Relaxed structures from a DFT study of a free-standing (010) film of 7 cation layers cut from monoclinic (P21/c) ZrO2; bare

They can include metastable forms, forms that only their symmetry keeps from distorting, and reference structures, such as a clean host or a free molecule. Many lattices were held, and may come from another functional. Learned potentials proposed many of the starting structures, and made any amorphous part.

A film (28 O and 14 Zr atoms), relaxed in r2SCAN+rVV10:
42
Lattice="5.1297 0 0 0.84 5.2242 0 0 0 31.5" pbc="T T F"
O 0.441 2.548 7.037
O 3.421 5.183 7.022
Zr 1.524 1.255 8.08
Zr 4.494 3.86 8.077
O 3.003 2.549 8.908
O 0.86 5.192 8.862
O 3.464 5.144 9.618
O 0.429 2.669 9.683
Zr 4.057 1.2 10.469
Zr 1.907 3.916 10.506
O 0.625 0.551 11.393
O 3.22 2.687 11.646
O 3.178 0.156 12.103
O 0.902 3.343 12.227
Zr 1.714 1.502 12.934
Zr 4.354 3.756 13.351
O 5.082 1.757 13.966
O 2.293 0.101 14.458
O 2.776 2.714 14.456
O 5.502 4.386 14.891
Zr 3.907 1.092 15.519
Zr 2.108 4.116 15.981
O 0.513 0.824 16.609
O 3.239 2.496 17.045
O 3.721 5.109 17.042
O 0.932 3.452 17.534
Zr 1.661 1.454 18.149
Zr 4.3 3.708 18.566
O 5.114 1.868 19.275
O 2.837 5.054 19.397
O 2.794 2.523 19.854
O 5.39 4.66 20.106
Zr 4.108 1.295 20.996
Zr 1.958 4.01 21.031
O 0.456 2.541 21.818
O 2.552 0.064 21.882
O 0.026 0.016 22.638
O 3.013 2.658 22.592
Zr 1.523 1.344 23.423
Zr 4.494 3.949 23.42
O 2.597 0.022 24.478
O 0.447 2.658 24.463
